Relaxed structures from a DFT study of the Σ11 (7 7 10)/(1 1 14)[1-10] asymmetric tilt grain boundary in bcc Ta

They can include metastable forms and reference structures, such as a clean host or a free molecule. Learned potentials proposed many of the starting structures, and made any amorphous part.

One form of the boundary (Ta114), relaxed in r2SCAN:
114
Lattice="4.6737 0 0 0 16.4413 -0.0088 0 -0.0797 27.1826" pbc="T T T"
Ta 1.168 11.577 0.074
Ta 1.168 14.467 0.333
Ta 3.505 7.652 0.532
Ta 1.168 0.79 0.883
Ta 1.168 3.644 1.086
Ta 3.505 10.401 1.289
Ta 3.505 13.272 1.548
Ta 1.168 6.509 1.632
Ta 3.505 16.085 2.04
Ta 3.505 2.425 2.412
Ta 1.168 9.257 2.424
Ta 3.505 5.325 2.696
Ta 1.168 12.028 2.818
Ta 1.168 14.941 3.152
Ta 3.505 8.102 3.498
Ta 1.168 4.12 3.641
Ta 1.168 1.266 3.92
Ta 3.505 13.74 4.132
Ta 3.505 10.858 4.348
Ta 1.168 6.893 4.492
Ta 3.505 16.423 4.971
Ta 3.505 2.786 5.103
Ta 1.168 9.561 5.401
Ta 3.505 5.726 5.53
Ta 1.168 12.385 5.506
Ta 1.168 15.289 6.071
Ta 1.168 4.004 6.175
Ta 3.505 8.411 6.524
Ta 3.505 13.5 6.669
Ta 1.168 1.48 7.346
Ta 1.168 6.527 7.276
Ta 3.505 3.951 7.672
Ta 3.505 11.001 7.929
Ta 3.505 15.912 7.889
Ta 1.168 13.342 8.191
Ta 1.168 9.011 8.354
Ta 3.505 6.585 8.821
Ta 1.168 4.137 9.146
Ta 3.505 1.801 9.309
Ta 1.168 15.983 9.466
Ta 3.505 13.548 9.72
Ta 1.168 11.266 9.957
Ta 3.505 9.076 10.069
Ta 1.168 6.739 10.388
Ta 3.505 4.379 10.704
Ta 1.168 1.979 10.938
Ta 3.505 16.118 11.097
Ta 1.168 13.807 11.332
Ta 3.505 11.452 11.61
Ta 1.168 9.178 11.798
Ta 3.505 6.902 12.03
Ta 1.168 4.522 12.297
Ta 3.505 2.193 12.57
Ta 1.168 16.311 12.769
Ta 3.505 13.96 12.963
Ta 1.168 11.642 13.242
Ta 3.505 9.326 13.489
Ta 1.168 7.021 13.694
Ta 3.505 4.705 13.94
Ta 1.168 2.387 14.219
Ta 3.505 0.036 14.413
Ta 1.168 14.154 14.613
Ta 3.505 11.825 14.886
Ta 1.168 9.445 15.152
Ta 3.505 7.169 15.384
Ta 1.168 4.895 15.572
Ta 3.505 2.54 15.85
Ta 1.168 0.23 16.085
Ta 3.505 14.368 16.245
Ta 1.168 11.968 16.479
Ta 3.505 9.608 16.795
Ta 1.168 7.271 17.114
Ta 3.505 5.081 17.226
Ta 1.168 2.799 17.462
Ta 3.505 0.364 17.716
Ta 1.168 14.546 17.873
Ta 3.505 12.21 18.036
Ta 1.168 9.762 18.362
Ta 3.505 7.336 18.828
Ta 3.505 3.005 18.992
Ta 1.168 0.435 19.293
Ta 1.168 5.346 19.253
Ta 1.168 12.396 19.511
Ta 3.505 14.867 19.837
Ta 3.505 9.82 19.907
Ta 1.168 2.847 20.513
Ta 1.168 7.936 20.658
Ta 3.505 12.343 21.008
Ta 3.505 1.058 21.112
Ta 3.505 3.962 21.677
Ta 1.168 10.621 21.653
Ta 3.505 6.786 21.781
Ta 1.168 13.561 22.08
Ta 1.168 16.365 22.203
Ta 3.505 9.454 22.691
Ta 1.168 5.489 22.834
Ta 1.168 2.607 23.051
Ta 3.505 15.081 23.262
Ta 3.505 12.227 23.541
Ta 1.168 8.245 23.684
Ta 3.505 1.406 24.031
Ta 3.505 4.319 24.364
Ta 1.168 11.022 24.487
Ta 3.505 7.09 24.758
Ta 1.168 13.922 24.771
Ta 1.168 0.262 25.143
Ta 1.168 3.075 25.635
Ta 3.505 9.838 25.55
Ta 1.168 5.946 25.893
Ta 3.505 12.703 26.096
Ta 3.505 15.557 26.3
Ta 1.168 8.695 26.65
Ta 3.505 1.88 26.85
Ta 3.505 4.77 27.109

One form of the boundary (Ta115), relaxed in r2SCAN:
115
Lattice="4.6737 0 0 0 16.4413 0.0056 -2.3369 2.7973 27.4156" pbc="T T T"
Ta 3.505 1.976 0.155
Ta 3.505 4.718 0.435
Ta 3.505 7.496 0.374
Ta 3.505 13.011 0.777
Ta 1.168 0.583 1.006
Ta 1.168 6.105 1.447
Ta 3.505 10.127 1.377
Ta 3.505 15.649 1.885
Ta 1.168 3.214 2.049
Ta 1.168 11.532 2.27
Ta 1.168 8.735 2.543
Ta 1.168 14.287 2.74
Ta 3.505 1.773 3.055
Ta 3.505 4.551 3.114
Ta 3.505 7.349 3.33
Ta 3.505 12.831 3.532
Ta 1.168 0.434 3.915
Ta 1.168 5.947 4.21
Ta 3.505 9.98 4.332
Ta 3.505 15.527 4.736
Ta 1.168 3.089 4.99
Ta 1.168 11.467 5.041
Ta 1.168 8.617 5.37
Ta 1.168 14.279 5.688
Ta 3.505 4.552 5.821
Ta 3.505 1.693 5.911
Ta 3.505 12.564 6.188
Ta 3.505 7.423 6.305
Ta 1.168 5.662 6.869
Ta 1.168 16.906 6.886
Ta 3.505 10.074 7.534
Ta 3.505 14.978 7.503
Ta 1.168 12.414 7.785
Ta 1.168 3.127 8.186
Ta 1.168 8.006 8.164
Ta 3.505 5.494 8.478
Ta 3.505 0.987 8.711
Ta 1.168 15.027 9.079
Ta 3.505 12.629 9.3
Ta 1.168 10.337 9.524
Ta 3.505 8.092 9.726
Ta 1.168 5.648 9.97
Ta 3.505 3.331 10.17
Ta 1.168 1.114 10.323
Ta 3.505 15.201 10.653
Ta 1.168 12.862 10.914
Ta 3.505 10.527 11.157
Ta 1.168 8.196 11.354
Ta 3.505 5.872 11.572
Ta 1.168 3.524 11.83
Ta 3.505 1.234 12.019
Ta 1.168 15.387 12.275
Ta 3.505 13.034 12.553
Ta 1.168 10.705 12.79
Ta 3.505 8.375 12.976
Ta 1.168 6.026 13.219
Ta 3.505 3.695 13.481
Ta 1.168 1.403 13.707
Ta -1.168 15.553 13.933
Ta 1.168 13.222 14.196
Ta -1.168 10.873 14.438
Ta 1.168 8.543 14.625
Ta -1.168 6.214 14.861
Ta 1.168 3.861 15.14
Ta -1.168 1.572 15.39
Ta 1.168 15.724 15.584
Ta -1.168 13.376 15.843
Ta 1.168 11.052 16.061
Ta -1.168 8.721 16.258
Ta 1.168 6.386 16.501
Ta -1.168 4.047 16.762
Ta 1.168 18.134 17.091
Ta -1.168 15.917 17.245
Ta 1.168 13.6 17.444
Ta -1.168 11.156 17.689
Ta 1.168 8.911 17.891
Ta -1.168 6.619 18.115
Ta 1.168 4.221 18.336
Ta -1.168 18.261 18.703
Ta -1.168 13.754 18.937
Ta 1.168 16.121 19.229
Ta 1.168 11.242 19.251
Ta 1.168 6.834 19.629
Ta -1.168 4.27 19.912
Ta -1.168 9.174 19.88
Ta 1.168 2.342 20.529
Ta 1.168 13.586 20.545
Ta -1.168 11.825 21.109
Ta -1.168 6.684 21.227
Ta -1.168 17.555 21.504
Ta -1.168 14.696 21.594
Ta 1.168 4.969 21.726
Ta 1.168 10.631 22.044
Ta 1.168 7.781 22.374
Ta 1.168 16.159 22.425
Ta -1.168 3.721 22.679
Ta -1.168 9.268 23.082
Ta 1.168 13.301 23.204
Ta 1.168 18.814 23.5
Ta -1.168 6.417 23.883
Ta -1.168 11.899 24.084
Ta -1.168 14.697 24.301
Ta -1.168 17.475 24.359
Ta 1.168 4.961 24.675
Ta 1.168 10.513 24.871
Ta 1.168 7.716 25.145
Ta 1.168 16.034 25.366
Ta -1.168 3.599 25.53
Ta -1.168 9.121 26.038
Ta 1.168 13.143 25.968
Ta 1.168 18.665 26.408
Ta -1.168 6.237 26.637
Ta -1.168 11.752 27.04
Ta -1.168 14.53 26.979
Ta -1.168 17.272 27.26

One form of the boundary (Ta228), relaxed in r2SCAN:
228
Lattice="9.3474 0 0.0004 0 16.4413 -0.0006 2.3412 -2.8304 27.1577" pbc="T T T"
Ta 7.01 16.432 0.066
Ta 2.337 2.8 0.198
Ta 7.011 2.791 0.199
Ta 4.673 9.675 0.177
Ta 9.347 9.675 0.177
Ta 4.672 12.459 0.856
Ta 9.349 12.459 0.856
Ta 2.337 5.502 0.97
Ta 7.011 5.512 0.963
Ta 4.685 1.605 1.263
Ta 9.337 1.605 1.263
Ta 2.337 8.375 1.3
Ta 7.011 8.393 1.302
Ta 4.683 15.218 1.633
Ta 9.339 15.218 1.632
Ta 2.337 11.227 1.897
Ta 7.01 11.252 1.918
Ta 4.681 4.316 2.084
Ta 9.34 4.317 2.084
Ta 2.337 0.362 2.609
Ta 4.677 7.075 2.551
Ta 9.344 7.075 2.551
Ta 2.337 13.979 2.683
Ta 7.011 13.98 2.738
Ta 7.011 0.298 2.811
Ta 4.677 9.993 2.924
Ta 9.343 9.993 2.925
Ta 2.337 3.14 3.107
Ta 7.01 3.13 3.139
Ta 2.336 8.726 3.846
Ta 7.009 8.732 3.846
Ta 4.681 12.744 3.781
Ta 9.34 12.743 3.78
Ta 4.717 1.831 4.01
Ta 9.305 1.832 4.009
Ta 2.337 5.85 4.006
Ta 7.01 5.845 4.005
Ta 2.336 11.391 4.708
Ta 7.009 11.453 4.748
Ta 4.656 15.44 4.796
Ta 9.365 15.44 4.79
Ta 4.698 4.537 5.034
Ta 9.321 4.537 5.034
Ta 2.336 0.703 5.246
Ta 4.675 7.341 5.241
Ta 9.339 7.342 5.241
Ta 2.335 13.946 5.503
Ta 7.011 0.522 5.593
Ta 7.011 14.102 5.736
Ta 4.676 10.26 5.775
Ta 9.34 10.262 5.774
Ta 7.01 3.398 6.11
Ta 2.337 3.501 6.09
Ta 2.333 8.49 6.361
Ta 7.007 8.501 6.365
Ta 4.625 1.591 6.709
Ta 9.396 1.593 6.707
Ta 4.64 12.943 6.846
Ta 9.382 12.941 6.845
Ta 2.347 -0.752 7.427
Ta 2.362 6.015 7.547
Ta 7.034 5.994 7.545
Ta 2.337 10.929 7.524
Ta 7.011 10.973 7.504
Ta 4.673 8.411 7.871
Ta 9.343 8.411 7.869
Ta 5.371 15.554 7.901
Ta 8.661 15.554 7.898
Ta 4.698 4.028 7.972
Ta 9.32 4.027 7.972
Ta 7.012 1.541 8.309
Ta 2.335 1.754 8.314
Ta 2.336 13.317 8.735
Ta 7.014 13.39 8.709
Ta 4.682 11.065 9.078
Ta 9.34 11.062 9.079
Ta 2.339 8.625 9.354
Ta 7.014 8.632 9.36
Ta 4.693 6.308 9.539
Ta 9.346 6.308 9.536
Ta 2.337 4.122 9.648
Ta 7.013 4.078 9.652
Ta 4.682 1.645 9.866
Ta 9.34 1.648 9.865
Ta 2.333 -0.594 10.171
Ta 7.014 -0.592 10.223
Ta 4.678 13.601 10.337
Ta 9.347 13.599 10.335
Ta 2.338 11.232 10.659
Ta 7.013 11.218 10.672
Ta 4.679 8.885 10.934
Ta 9.349 8.884 10.937
Ta 2.34 6.503 11.145
Ta 7.018 6.503 11.154
Ta 4.682 4.179 11.302
Ta 9.343 4.179 11.306
Ta 2.336 1.905 11.529
Ta 7.016 1.928 11.526
Ta 4.684 -0.433 11.829
Ta 9.342 -0.437 11.839
Ta 2.335 13.703 12.027
Ta 7.017 13.681 12.028
Ta 4.677 11.418 12.305
Ta 9.349 11.423 12.31
Ta 2.338 9.059 12.544
Ta 7.015 9.054 12.551
Ta 4.676 6.699 12.75
Ta 9.351 6.702 12.756
Ta 2.338 4.377 12.972
Ta 7.013 4.388 12.978
Ta 4.672 2.043 13.195
Ta 9.354 2.038 13.204
Ta 2.336 -0.271 13.415
Ta 7.018 -0.268 13.439
Ta 4.672 13.878 13.718
Ta 9.354 13.88 13.742
Ta 2.336 11.572 13.953
Ta 7.017 11.567 13.962
Ta 4.676 9.222 14.18
Ta 9.352 9.233 14.185
Ta 2.339 6.908 14.401
Ta 7.013 6.911 14.407
Ta 4.674 4.556 14.606
Ta 9.352 4.551 14.613
Ta 2.34 2.187 14.847
Ta 7.013 2.191 14.853
Ta 4.673 -0.071 15.129
Ta 9.355 -0.094 15.131
Ta 2.348 14.046 15.318
Ta 7.006 14.043 15.329
Ta 4.674 11.682 15.632
Ta 9.354 11.705 15.628
Ta 2.347 9.431 15.852
Ta 7.008 9.431 15.856
Ta 4.672 7.107 16.003
Ta 9.35 7.107 16.012
Ta 2.341 4.726 16.221
Ta 7.011 4.724 16.224
Ta 4.677 2.392 16.485
Ta 9.352 2.378 16.498
Ta 2.343 0.011 16.822
Ta 7.012 0.009 16.82
Ta 4.675 14.202 16.935
Ta 9.356 14.204 16.987
Ta 2.35 11.962 17.292
Ta 7.008 11.965 17.292
Ta 4.677 9.532 17.506
Ta 9.353 9.487 17.509
Ta 2.344 7.302 17.621
Ta 6.997 7.301 17.619
Ta 4.676 4.978 17.798
Ta 9.351 4.984 17.803
Ta 2.35 2.548 18.078
Ta 7.008 2.545 18.08
Ta 4.676 0.22 18.448
Ta 9.354 0.293 18.423
Ta 9.354 11.856 18.844
Ta 4.678 12.069 18.849
Ta 2.369 9.582 19.186
Ta 6.991 9.582 19.185
Ta 3.029 -1.945 19.259
Ta 6.319 -1.944 19.257
Ta 2.346 5.198 19.289
Ta 7.016 5.199 19.287
Ta 9.353 2.681 19.633
Ta 4.656 7.616 19.613
Ta 9.328 7.595 19.611
Ta 4.679 2.636 19.653
Ta 9.343 14.362 19.731
Ta 2.308 0.669 20.313
Ta 7.05 0.667 20.311
Ta 7.065 12.019 20.449
Ta 2.294 12.017 20.451
Ta 4.683 5.109 20.792
Ta 9.356 5.12 20.797
Ta 4.68 10.212 21.048
Ta 9.353 10.109 21.067
Ta 4.679 -0.492 21.421
Ta 2.35 3.348 21.384
Ta 7.014 3.35 21.383
Ta 4.678 13.088 21.564
Ta 9.354 -0.336 21.654
Ta 2.351 6.268 21.917
Ta 7.014 6.268 21.917
Ta 9.353 12.907 21.911
Ta 2.368 9.072 22.124
Ta 6.992 9.073 22.124
Ta 2.325 -1.83 22.368
Ta 7.034 -1.83 22.361
Ta 4.681 2.157 22.41
Ta 9.354 2.219 22.449
Ta 2.385 11.778 23.149
Ta 6.973 11.779 23.148
Ta 4.68 7.764 23.152
Ta 9.353 7.76 23.152
Ta 4.681 4.878 23.312
Ta 9.353 4.884 23.312
Ta 2.35 0.867 23.377
Ta 7.009 0.866 23.377
Ta 4.679 10.48 24.019
Ta 9.353 10.47 24.05
Ta 2.347 3.617 24.233
Ta 7.013 3.617 24.233
Ta 4.679 13.312 24.346
Ta 4.679 -0.37 24.42
Ta 9.353 -0.37 24.475
Ta 9.352 13.248 24.548
Ta 2.346 6.535 24.606
Ta 7.013 6.535 24.606
Ta 2.349 9.293 25.073
Ta 7.008 9.294 25.073
Ta 4.679 2.358 25.24
Ta 9.353 2.383 25.261
Ta 2.351 -1.608 25.526
Ta 7.007 -1.608 25.524
Ta 4.679 5.217 25.855
Ta 9.353 5.235 25.857
Ta 2.352 12.005 25.895
Ta 7.005 12.005 25.895
Ta 4.679 8.098 26.195
Ta 9.353 8.107 26.187
Ta 2.341 1.151 26.302
Ta 7.018 1.15 26.301
Ta 2.342 3.935 26.98
Ta 7.016 3.935 26.98
Ta 4.679 10.819 26.959
Ta 9.352 10.81 26.959
Ta 4.679 -2.822 27.092

One form of the boundary (Ta114), relaxed in r2SCAN:
114
Lattice="4.6737 0 0 0 16.4413 -0.0018 0 1.4694 27.1227" pbc="T T T"
Ta 3.505 4.8 0.201
Ta 1.168 14.451 0.367
Ta 3.505 7.617 0.651
Ta 1.168 0.807 0.814
Ta 3.505 10.471 0.922
Ta 1.168 3.634 1.322
Ta 3.505 13.28 1.504
Ta 1.168 6.431 1.898
Ta 1.168 9.281 2.069
Ta 3.505 16.077 2.081
Ta 3.505 2.474 2.441
Ta 1.168 12.124 2.625
Ta 3.505 5.287 3.059
Ta 1.168 14.895 3.199
Ta 3.505 8.079 3.402
Ta 1.168 1.239 3.566
Ta 3.505 10.95 3.708
Ta 1.168 4.148 4.148
Ta 3.505 13.75 4.435
Ta 1.168 9.759 4.669
Ta 1.168 6.927 4.931
Ta 3.505 3.036 5.124
Ta 3.505 16.575 5.176
Ta 1.168 12.432 5.443
Ta 1.168 15.064 5.949
Ta 3.505 5.684 6.005
Ta 3.505 8.484 6.089
Ta 1.168 1.835 6.169
Ta 3.505 11.427 6.608
Ta 1.168 4.531 7.116
Ta 1.168 9.627 7.216
Ta 3.505 2.429 7.736
Ta 3.505 14.208 7.655
Ta 1.168 16.489 8.077
Ta 1.168 12.097 8.322
Ta 1.168 7.119 8.427
Ta 3.505 9.534 8.72
Ta 3.505 5.019 8.882
Ta 1.168 2.653 9.257
Ta 3.505 16.666 9.559
Ta 1.168 14.409 9.688
Ta 3.505 12.193 9.903
Ta 1.168 9.739 10.211
Ta 3.505 7.382 10.397
Ta 1.168 5.185 10.523
Ta 3.505 2.817 10.832
Ta 1.168 16.917 11.126
Ta 3.505 14.587 11.38
Ta 1.168 12.281 11.545
Ta 3.505 9.965 11.783
Ta 1.168 7.603 12.041
Ta 3.505 5.303 12.22
Ta 1.168 3.013 12.455
Ta 3.505 17.092 12.763
Ta 1.168 14.741 13.017
Ta 3.505 12.437 13.22
Ta 1.168 10.114 13.429
Ta 3.505 7.793 13.693
Ta 1.168 5.471 13.903
Ta 3.505 3.166 14.106
Ta 1.168 0.816 14.359
Ta 3.505 14.895 14.668
Ta 1.168 12.605 14.902
Ta 3.505 10.305 15.081
Ta 1.168 7.943 15.34
Ta 3.505 5.626 15.578
Ta 1.168 3.32 15.743
Ta 3.505 0.991 15.997
Ta 1.168 15.091 16.291
Ta 3.505 12.722 16.6
Ta 1.168 10.526 16.726
Ta 3.505 8.169 16.912
Ta 1.168 5.715 17.22
Ta 3.505 3.499 17.434
Ta 1.168 1.242 17.564
Ta 3.505 15.255 17.866
Ta 1.168 12.889 18.241
Ta 1.168 8.374 18.403
Ta 3.505 10.788 18.696
Ta 3.505 5.81 18.801
Ta 3.505 1.419 19.046
Ta 1.168 15.479 19.387
Ta 1.168 3.699 19.468
Ta 3.505 8.281 19.907
Ta 3.505 13.377 20.007
Ta 1.168 6.481 20.515
Ta 1.168 9.424 21.034
Ta 3.505 16.073 20.953
Ta 1.168 12.223 21.118
Ta 3.505 2.844 21.173
Ta 3.505 5.476 21.679
Ta 1.168 1.333 21.947
Ta 1.168 14.872 21.999
Ta 3.505 10.981 22.192
Ta 3.505 8.149 22.454
Ta 1.168 4.158 22.688
Ta 3.505 13.76 22.975
Ta 1.168 6.957 23.414
Ta 3.505 16.669 23.557
Ta 1.168 9.828 23.721
Ta 3.505 3.012 23.924
Ta 1.168 12.621 24.064
Ta 3.505 5.784 24.497
Ta 1.168 15.434 24.682
Ta 1.168 1.83 25.042
Ta 3.505 8.627 25.054
Ta 3.505 11.477 25.225
Ta 1.168 4.627 25.619
Ta 3.505 14.273 25.801
Ta 1.168 7.437 26.2
Ta 3.505 17.101 26.309
Ta 1.168 10.291 26.471
Ta 3.505 3.456 26.756
Ta 1.168 13.107 26.922

One form of the boundary (Ta234), relaxed in r2SCAN:
234
Lattice="9.3474 0 -0.0006 0 16.4413 -0.0079 -2.328 2.9778 27.8181" pbc="T T T"
Ta 8.173 1.942 0.137
Ta 3.505 4.808 0.128
Ta 3.502 1.989 0.209
Ta 3.508 7.546 0.433
Ta 8.177 7.498 0.361
Ta 8.176 4.685 0.523
Ta 3.51 13.022 0.799
Ta 8.178 13.035 0.802
Ta 1.17 0.591 1.009
Ta 5.84 0.597 0.999
Ta 1.165 6.102 1.39
Ta 5.844 6.125 1.407
Ta 8.176 10.152 1.444
Ta 3.504 10.139 1.485
Ta 3.519 15.663 1.876
Ta 8.169 15.679 1.895
Ta 1.166 3.23 2.076
Ta 5.838 3.241 2.067
Ta 1.166 11.624 2.156
Ta 5.847 8.72 2.474
Ta 1.15 8.76 2.466
Ta 5.855 11.455 2.558
Ta 5.843 14.286 2.728
Ta 3.506 4.707 2.803
Ta 1.171 14.343 2.751
Ta 3.516 1.834 3.023
Ta 8.17 1.782 3.021
Ta 8.153 4.504 3.211
Ta 8.173 7.357 3.338
Ta 3.507 7.442 3.362
Ta 3.537 12.884 3.565
Ta 8.148 12.905 3.573
Ta 1.169 0.487 3.925
Ta 5.845 0.473 3.912
Ta 1.131 5.914 4.154
Ta 5.869 5.981 4.19
Ta 8.196 10.031 4.446
Ta 3.48 10.036 4.545
Ta 3.541 15.491 4.72
Ta 1.151 11.688 4.822
Ta 8.159 15.571 4.775
Ta 1.198 3.1 5.142
Ta 5.809 3.118 5.111
Ta 1.114 8.458 5.199
Ta 5.87 11.484 5.282
Ta 5.863 8.637 5.404
Ta 3.512 4.795 5.466
Ta 5.853 14.325 5.724
Ta 1.173 14.429 5.736
Ta 3.51 1.52 5.776
Ta 8.17 4.569 5.922
Ta 8.164 1.717 5.972
Ta 3.467 12.573 6.297
Ta 8.241 12.609 6.297
Ta 8.183 7.45 6.408
Ta 3.471 7.599 6.429
Ta 1.236 5.597 6.94
Ta 5.783 5.644 6.921
Ta 1.302 10.265 7.024
Ta 1.177 16.996 7.015
Ta 5.829 16.951 6.989
Ta 7.615 10.127 7.537
Ta 3.489 3.296 7.642
Ta 4.263 10.152 7.559
Ta 3.541 14.984 7.593
Ta 8.155 15.042 7.577
Ta 5.869 12.556 7.942
Ta 1.166 12.757 7.936
Ta 0.464 3.157 8.164
Ta 6.508 3.162 8.154
Ta 1.115 7.9 8.339
Ta 5.882 7.973 8.313
Ta 8.166 5.59 8.589
Ta 3.524 5.791 8.586
Ta 8.168 0.982 8.893
Ta 3.512 17.342 8.89
Ta 1.162 15.144 9.246
Ta 5.855 15.102 9.242
Ta 3.52 12.698 9.46
Ta 8.177 12.727 9.48
Ta 1.14 10.436 9.759
Ta 5.889 10.437 9.827
Ta 3.502 8.203 9.899
Ta 8.175 8.163 9.941
Ta 1.169 5.709 10.138
Ta 5.842 5.685 10.154
Ta 3.516 3.413 10.399
Ta 1.176 1.214 10.519
Ta 5.836 1.209 10.53
Ta 8.167 3.437 10.466
Ta 3.518 15.28 10.817
Ta 8.172 15.272 10.842
Ta 1.173 12.949 11.101
Ta 5.846 12.977 11.099
Ta 3.523 10.603 11.375
Ta 8.181 10.614 11.406
Ta 5.842 8.224 11.569
Ta 1.173 8.255 11.554
Ta 3.509 5.951 11.785
Ta 8.179 5.974 11.775
Ta 1.165 3.624 12.073
Ta 5.844 3.614 12.087
Ta 3.509 17.74 12.228
Ta 8.182 17.721 12.223
Ta 1.177 15.467 12.461
Ta 5.841 15.478 12.481
Ta 3.508 13.13 12.734
Ta 8.184 13.131 12.745
Ta 1.176 10.78 12.947
Ta 5.844 10.778 12.985
Ta 3.507 8.436 13.197
Ta 8.181 8.438 13.198
Ta 1.178 6.11 13.425
Ta 5.836 6.109 13.448
Ta 3.508 3.777 13.67
Ta 8.181 3.781 13.672
Ta 1.183 17.922 13.901
Ta 5.835 17.925 13.91
Ta -1.164 15.624 14.148
Ta 3.509 15.629 14.149
Ta 1.182 13.297 14.371
Ta 5.84 13.295 14.395
Ta -1.164 10.967 14.622
Ta 3.511 10.969 14.623
Ta 1.174 8.627 14.834
Ta 5.842 8.626 14.872
Ta -1.167 6.275 15.074
Ta 3.51 6.276 15.086
Ta 1.176 3.928 15.339
Ta 5.841 3.938 15.358
Ta -1.165 1.685 15.596
Ta 3.508 18.107 15.583
Ta 1.174 15.792 15.732
Ta 5.853 15.782 15.747
Ta -1.161 13.432 16.044
Ta 3.509 13.455 16.034
Ta 1.176 11.181 16.251
Ta 5.845 11.151 16.265
Ta -1.163 8.792 16.413
Ta 3.495 8.802 16.444
Ta 1.172 6.429 16.721
Ta 5.845 6.456 16.718
Ta -1.155 4.134 16.978
Ta 3.499 4.126 17.003
Ta 1.182 18.196 17.289
Ta 5.842 18.192 17.3
Ta -1.149 15.969 17.354
Ta 3.502 15.993 17.42
Ta 1.176 13.721 17.666
Ta 5.849 13.697 17.682
Ta -1.157 11.243 17.878
Ta 3.516 11.203 17.92
Ta 1.128 8.969 17.993
Ta 5.878 8.97 18.06
Ta -1.16 6.679 18.34
Ta 3.497 6.707 18.36
Ta 1.163 4.303 18.578
Ta 5.855 4.262 18.573
Ta 3.506 2.064 18.93
Ta -1.15 18.424 18.927
Ta 3.494 13.615 19.234
Ta -1.148 13.816 19.23
Ta 1.136 11.433 19.506
Ta 5.903 11.506 19.48
Ta 0.51 16.244 19.666
Ta 6.553 16.249 19.655
Ta 5.852 6.649 19.884
Ta 1.149 6.849 19.878
Ta -1.137 4.363 20.243
Ta 3.477 4.422 20.226
Ta 3.529 16.11 20.178
Ta -0.597 9.279 20.282
Ta 2.755 9.253 20.26
Ta 5.84 2.41 20.804
Ta 1.189 2.454 20.83
Ta 5.716 9.14 20.796
Ta 1.235 13.762 20.898
Ta 5.782 13.809 20.879
Ta 3.547 11.807 21.391
Ta -1.165 11.956 21.412
Ta -1.223 6.797 21.522
Ta 3.55 6.832 21.522
Ta -1.146 17.689 21.847
Ta -1.153 14.837 21.897
Ta 3.508 17.885 22.044
Ta 5.845 4.977 22.084
Ta 1.164 5.081 22.095
Ta 1.154 10.768 22.416
Ta 3.506 14.61 22.353
Ta 1.148 7.922 22.538
Ta 5.904 10.948 22.62
Ta 1.209 16.288 22.708
Ta 5.82 16.306 22.677
Ta -1.142 3.835 23.045
Ta 5.867 7.718 22.997
Ta 3.477 3.915 23.1
Ta 3.538 9.37 23.275
Ta -1.178 9.375 23.373
Ta 1.148 13.425 23.629
Ta 5.887 13.492 23.665
Ta 1.173 18.932 23.908
Ta 5.848 18.918 23.894
Ta -1.13 6.501 24.246
Ta 3.48 6.522 24.255
Ta -1.155 12.049 24.481
Ta 3.511 11.964 24.457
Ta -1.135 14.902 24.608
Ta -1.152 17.624 24.798
Ta 3.502 17.572 24.796
Ta 3.512 14.699 25.016
Ta 1.175 5.12 25.092
Ta 5.847 5.062 25.068
Ta 1.162 7.95 25.262
Ta 1.17 10.686 25.345
Ta 5.868 10.646 25.353
Ta 5.852 7.782 25.664
Ta 5.852 16.176 25.743
Ta 1.18 16.165 25.752
Ta -1.151 3.727 25.925
Ta 3.499 3.743 25.943
Ta 3.514 9.267 26.334
Ta -1.159 9.253 26.375
Ta 1.173 13.281 26.412
Ta 5.853 13.304 26.43
Ta 1.177 18.808 26.82
Ta 5.847 18.815 26.81
Ta -1.16 6.371 27.017
Ta 3.507 6.383 27.02
Ta -1.158 14.72 27.297
Ta 3.51 11.86 27.386
Ta -1.16 11.908 27.458
Ta 3.515 17.417 27.61
Ta 3.512 14.598 27.692
Ta -1.155 17.464 27.682
